Relaxed crystal structures

Sc6Mg2O (Fm-3m), relaxed in r2SCAN+rVV10:
{"group": "Fm-3m", "cell": {"a": 9.073}, "sites": [["Sc", "24e", 0.2452, 0, 0], ["Mg", "8c", 0.25, 0.25, 0.25], ["O", "4a", 0, 0, 0]]}

Pa2Os6B (Fm-3m), relaxed in r2SCAN+rVV10:
{"group": "Fm-3m", "cell": {"a": 8.223}, "sites": [["Pa", "8c", 0.25, 0.25, 0.25], ["Os", "24e", 0.2571, 0, 0], ["B", "4a", 0, 0, 0]]}

PaOs3 (Pm-3m), relaxed in r2SCAN+rVV10:
{"group": "Pm-3m", "cell": {"a": 4.041}, "sites": [["Pa", "1a", 0, 0, 0], ["Os", "3c", 0, 0.5, 0.5]]}

Ni6Al2B (Fm-3m), relaxed in r2SCAN+rVV10:
{"group": "Fm-3m", "cell": {"a": 7.241}, "sites": [["Ni", "24e", 0.2602, 0, 0], ["Al", "8c", 0.25, 0.25, 0.25], ["B", "4a", 0, 0, 0]]}

Ni3Al (Pm-3m), relaxed in r2SCAN+rVV10:
{"group": "Pm-3m", "cell": {"a": 3.516}, "sites": [["Al", "1a", 0, 0, 0], ["Ni", "3c", 0, 0.5, 0.5]]}

Mg2Ni6B (Fm-3m), relaxed in r2SCAN+rVV10:
{"group": "Fm-3m", "cell": {"a": 7.362}, "sites": [["Mg", "8c", 0.25, 0.25, 0.25], ["Ni", "24e", 0.262, 0, 0], ["B", "4a", 0, 0, 0]]}

MgNi3 (Pm-3m), relaxed in r2SCAN+rVV10:
{"group": "Pm-3m", "cell": {"a": 3.595}, "sites": [["Mg", "1a", 0, 0, 0], ["Ni", "3c", 0, 0.5, 0.5]]}

Ni6Sn2B (Fm-3m), relaxed in r2SCAN+rVV10:
{"group": "Fm-3m", "cell": {"a": 7.524}, "sites": [["Ni", "24e", 0.2573, 0, 0], ["Sn", "8c", 0.25, 0.25, 0.25], ["B", "4a", 0, 0, 0]]}

Sc2Rh6B (Fm-3m), relaxed in r2SCAN+rVV10:
{"group": "Fm-3m", "cell": {"a": 7.94}, "sites": [["Rh", "24e", 0.2586, 0, 0], ["Sc", "8c", 0.25, 0.25, 0.25], ["B", "4a", 0, 0, 0]]}
